Relaxed structures: Cmcm BaZnOS(010) on F-43m AlSb(100)

3 cells of BaZnOS(010) on 4 of AlSb(100), with [001] along [001]; the film is strained by +4.5% and +1.2% in the plane and −2.5% along its normal. The learned potential PET-MAD placed the film on the substrate, for up to three pairs of terminations. DFT then relaxed up to 6 Å on each side of the interface, with the rest of the substrate held and the rest of the film rigid, and the same atoms of each slab alone.

The interface (32 Al, 18 Ba, 18 O, 18 S, 32 Sb and 18 Zn atoms), relaxed in r2SCAN+rVV10:
136
Lattice="4.3594 4.3594 0 -8.7189 8.7189 0 0 0 56" pbc="T T F"
Sb -1.899 4.371 7.205
Sb 1.915 4.372 7.199
Sb -6.259 8.73 7.205
Sb -2.444 8.731 7.199
Al 0.007 0.039 7.938
Al -4.352 4.399 7.938
Al -2.176 2.189 8.786
Al -6.535 6.549 8.786
Al -2.163 6.553 8.785
Al -6.523 10.913 8.785
Sb 0.01 2.143 10.377
Sb -4.349 6.503 10.377
Sb 0.01 6.577 10.383
Sb -4.35 10.936 10.383
Al 0 0 11.915
Al -4.359 4.359 11.915
Al 0 4.359 11.915
Al -4.359 8.719 11.915
Sb -2.18 4.359 13.457
Sb 2.18 4.359 13.457
Sb -6.539 8.719 13.457
Sb -2.18 8.719 13.457
Al -2.18 2.18 14.998
Al 2.18 2.18 14.998
Al -6.539 6.539 14.998
Al -2.18 6.539 14.998
Sb 0 2.18 16.539
Sb -4.359 6.539 16.539
Sb 0 6.539 16.539
Sb -4.359 10.899 16.539
Al 0 0 18.08
Al -4.359 4.359 18.08
Al 0 4.359 18.08
Al -4.359 8.719 18.08
Sb -2.18 4.359 19.622
Sb 2.18 4.359 19.622
Sb -6.539 8.719 19.622
Sb -2.18 8.719 19.622
Al -2.18 2.18 21.163
Al 2.18 2.18 21.163
Al -6.539 6.539 21.163
Al -2.18 6.539 21.163
Sb 0 2.18 22.704
Sb -4.359 6.539 22.704
Sb 0 6.539 22.704
Sb -4.359 10.899 22.704
Al 0 0 24.246
Al -4.359 4.359 24.246
Al 0 4.359 24.246
Al -4.359 8.719 24.246
Sb -2.189 8.692 25.75
Sb 2.162 4.314 25.811
Sb -2.161 4.366 25.767
Sb -6.53 8.773 25.794
Al -2.18 10.896 27.227
Al -2.164 6.537 27.332
Al 2.172 6.535 27.285
Al 2.171 2.175 27.457
Sb -4.404 6.2 28.819
Sb 0.037 6.904 28.892
Sb -4.242 11.122 28.923
Sb -0.118 1.939 28.999
Al -3.994 8.627 29.526
Al -0.351 4.453 29.557
S -3.26 8.381 31.714
S -6.418 10.951 31.695
S -1.03 4.723 31.759
Ba -8.377 8.534 32.202
Ba -5.153 5.814 32.325
Ba 1.535 6.6 32.272
Zn -1.927 6.691 32.716
Zn 0.619 3.294 32.812
Zn -5.084 9.464 32.794
O -0.524 1.927 33.548
O -0.498 7.685 33.552
O -6.131 7.968 33.587
O 1.466 4.511 34.139
O -3.074 5.826 34.061
O -4.204 10.363 34.266
Zn -4.085 4.399 35.017
Zn -2.84 11.488 35.03
Zn 2.885 5.575 35.073
Ba -0.695 5.181 35.341
Ba -6.502 10.905 35.329
Ba -3.629 8.042 35.353
S -5.688 5.725 36.25
S -2.749 2.899 36.26
S -8.609 8.676 36.297
S 0.797 3.635 37.808
S -2.11 6.541 37.808
S -5.016 9.447 37.808
Ba -1.382 1.457 38.877
Ba -4.288 4.363 38.877
Ba -7.195 7.269 38.877
Zn -0.655 5.09 38.975
Zn -3.561 7.997 38.975
Zn -6.468 10.903 38.975
O -1.739 3.996 40.208
O 0.434 6.181 40.204
O -4.646 6.903 40.208
O -2.472 9.087 40.204
O -7.552 9.809 40.208
O -5.379 11.993 40.204
Zn -2.835 2.91 41.437
Zn -5.741 5.816 41.437
Zn -8.647 8.723 41.437
Ba 0.799 3.634 41.535
Ba -2.107 6.541 41.535
Ba -5.014 9.447 41.535
S -1.383 1.455 42.606
S -4.29 4.362 42.606
S -7.196 7.268 42.606
S -0.657 5.088 44.067
S -3.563 7.994 44.067
S -6.469 10.9 44.067
Ba -2.836 2.911 45.167
Zn 0.794 3.634 45.195
Ba -5.742 5.817 45.167
Zn -2.112 6.54 45.195
Ba -8.648 8.724 45.167
Zn -5.018 9.446 45.195
O -0.276 2.562 46.453
O 1.853 4.692 46.472
O -3.182 5.468 46.453
O -1.054 7.598 46.472
O -6.089 8.375 46.453
O -3.96 10.505 46.472
Zn -1.388 1.454 47.713
Zn -4.294 4.361 47.713
Ba -0.654 5.084 47.686
Zn -7.2 7.267 47.713
Ba -3.56 7.991 47.686
Ba -6.466 10.897 47.686
S -2.839 2.909 48.794
S -5.745 5.816 48.794
S -8.651 8.722 48.794

The strained slab of Cmcm BaZnOS(010) alone (18 Ba, 18 O, 18 S and 18 Zn atoms), relaxed in r2SCAN+rVV10:
72
Lattice="4.3594 4.3594 0 -8.7189 8.7189 0 0 0 30.24" pbc="T T F"
S -0.651 5.099 6.541
S -3.56 8.003 6.541
S -6.464 10.911 6.54
Ba -2.829 2.917 7.641
Zn 0.799 3.642 7.61
Ba -5.739 5.821 7.641
Zn -2.108 6.549 7.61
Ba -8.642 8.73 7.64
Zn -5.014 9.456 7.61
O -0.324 2.519 8.858
O 1.912 4.756 8.873
O -3.227 5.427 8.861
O -0.994 7.665 8.871
O -6.136 8.337 8.861
O -3.898 10.57 8.87
Zn -1.381 1.461 10.138
Zn -4.287 4.369 10.138
Zn -7.193 7.276 10.138
Ba -0.652 5.099 10.163
Ba -3.558 8.005 10.163
Ba -6.465 10.911 10.163
S -2.831 2.918 11.273
S -5.738 5.825 11.273
S -8.644 8.731 11.274
S 0.8 3.644 12.715
S -2.106 6.55 12.715
S -5.012 9.457 12.715
Ba -1.378 1.466 13.783
Ba -4.285 4.373 13.783
Ba -7.191 7.279 13.783
Zn -0.651 5.1 13.881
Zn -3.558 8.006 13.881
Zn -6.464 10.912 13.881
O -1.736 4.006 15.114
O 0.438 6.19 15.11
O -4.642 6.912 15.114
O -2.469 9.096 15.11
O -7.548 9.818 15.114
O -5.375 12.003 15.11
Zn -2.831 2.919 16.343
Zn -5.737 5.826 16.343
Zn -8.644 8.732 16.343
Ba 0.803 3.644 16.441
Ba -2.104 6.55 16.441
Ba -5.01 9.456 16.441
S -1.38 1.465 17.512
S -4.286 4.371 17.512
S -7.192 7.277 17.512
S -0.653 5.097 18.973
S -3.559 8.004 18.973
S -6.465 10.91 18.973
Ba -2.832 2.921 20.073
Zn 0.798 3.643 20.102
Ba -5.738 5.827 20.073
Zn -2.108 6.549 20.102
Ba -8.645 8.733 20.073
Zn -5.015 9.456 20.102
O -0.272 2.572 21.36
O 1.856 4.701 21.379
O -3.179 5.478 21.36
O -1.05 7.608 21.379
O -6.085 8.384 21.36
O -3.956 10.514 21.379
Zn -1.384 1.464 22.62
Zn -4.29 4.37 22.62
Ba -0.65 5.094 22.593
Zn -7.197 7.277 22.62
Ba -3.556 8 22.593
Ba -6.463 10.906 22.593
S -2.835 2.919 23.701
S -5.741 5.825 23.701
S -8.648 8.731 23.701

The interface (32 Al, 18 Ba, 18 O, 18 S, 32 Sb and 18 Zn atoms), relaxed in r2SCAN+rVV10:
136
Lattice="4.3594 4.3594 0 -8.7189 8.7189 0 0 0 57.6" pbc="T T F"
Sb 2.084 4.363 7.216
Sb -2.275 8.722 7.216
Al 2.192 2.814 9.23
Al 2.197 5.917 9.225
Al -2.167 7.173 9.23
Al -2.163 10.276 9.225
Sb 0.013 2.181 10.626
Sb -4.346 6.54 10.626
Sb 0.017 6.556 10.62
Sb -4.342 10.915 10.62
Al -4.339 4.366 12.183
Al -0.022 4.369 12.171
Al -8.699 8.725 12.183
Al -4.381 8.729 12.171
Sb -2.18 4.359 13.711
Sb 2.18 4.359 13.711
Sb -6.539 8.719 13.711
Sb -2.18 8.719 13.711
Al -2.18 2.18 15.252
Al 2.18 2.18 15.252
Al -6.539 6.539 15.252
Al -2.18 6.539 15.252
Sb 0 2.18 16.793
Sb -4.359 6.539 16.793
Sb 0 6.539 16.793
Sb -4.359 10.899 16.793
Al 0 0 18.334
Al -4.359 4.359 18.334
Al 0 4.359 18.334
Al -4.359 8.719 18.334
Sb -2.18 4.359 19.876
Sb 2.18 4.359 19.876
Sb -6.539 8.719 19.876
Sb -2.18 8.719 19.876
Al -2.18 2.18 21.417
Al 2.18 2.18 21.417
Al -6.539 6.539 21.417
Al -2.18 6.539 21.417
Sb 0 2.18 22.958
Sb -4.359 6.539 22.958
Sb 0 6.539 22.958
Sb -4.359 10.899 22.958
Al 0 0 24.5
Al -4.359 4.359 24.5
Al 0 4.359 24.5
Al -4.359 8.719 24.5
Sb -2.18 4.359 26.041
Sb 2.18 4.359 26.041
Sb -6.539 8.719 26.041
Sb -2.18 8.719 26.041
Al -6.385 10.854 27.474
Al -6.508 6.536 27.604
Al 2.042 6.525 27.602
Al -2.257 6.608 27.642
Sb 0.065 2.168 28.789
Sb -4.323 10.792 29.106
Sb -4.402 6.722 29.243
Sb -0.091 6.849 29.309
Al 3.573 4.33 30.219
Al 1.082 3.703 30.672
Al -3.704 4.669 30.756
Al -4.564 8.843 30.993
Sb -7.284 9.568 31.311
Sb -1.065 5.135 31.367
S -4.521 4.776 32.968
S -1.719 1.91 33.226
S -7.493 7.746 33.398
Ba -2.39 7.049 34.12
Zn -3.116 3.359 34.288
Ba 0.501 4.091 34.339
Zn -5.949 6.28 34.257
Ba -5.267 9.934 34.347
Zn -0.277 0.545 34.374
O -2.092 4.529 35.545
O 0.052 6.736 35.539
O -4.799 7.31 35.49
O -2.652 9.488 35.482
O 0.859 1.596 35.625
O 3.043 3.75 35.618
Zn 1.961 2.671 36.842
Zn -0.998 5.62 36.766
Zn -3.754 8.425 36.75
Ba -1.691 1.959 36.888
Ba -4.549 4.842 36.881
Ba -7.472 7.764 36.853
S 0.485 4.151 37.938
S -5.249 9.895 37.893
S -2.385 7.033 38.009
S -0.207 0.492 39.407
S -3.114 3.398 39.407
S -6.02 6.304 39.407
Ba 1.973 2.673 40.475
Ba -0.933 5.579 40.475
Ba -3.839 8.486 40.475
Zn -1.659 1.947 40.573
Zn -4.566 4.853 40.573
Zn -7.472 7.76 40.573
O -0.57 3.038 41.803
O 1.616 5.213 41.806
O -3.476 5.944 41.803
O -1.29 8.119 41.806
O -6.383 8.85 41.803
O -4.196 11.025 41.806
Zn 0.521 4.126 43.035
Zn -2.386 7.032 43.035
Zn -5.292 9.939 43.035
Ba -0.205 0.491 43.133
Ba -3.111 3.397 43.133
Ba -6.018 6.303 43.133
S 1.972 2.671 44.205
S -0.934 5.578 44.205
S -3.841 8.484 44.205
S -1.661 1.945 45.665
S -4.567 4.851 45.665
S -7.473 7.757 45.665
Zn -0.21 0.49 46.794
Zn -3.116 3.397 46.794
Ba 0.52 4.127 46.765
Zn -6.022 6.303 46.794
Ba -2.386 7.034 46.765
Ba -5.293 9.94 46.765
O 0.849 1.549 48.071
O 3.079 3.778 48.052
O -2.058 4.455 48.071
O 0.173 6.685 48.052
O -4.964 7.361 48.071
O -2.733 9.591 48.052
Ba -1.658 1.941 49.285
Zn 1.968 2.671 49.312
Ba -4.564 4.847 49.285
Zn -0.939 5.577 49.312
Ba -7.47 7.754 49.285
Zn -3.845 8.483 49.312
S 0.517 4.125 50.393
S -2.389 7.032 50.393
S -5.296 9.938 50.393
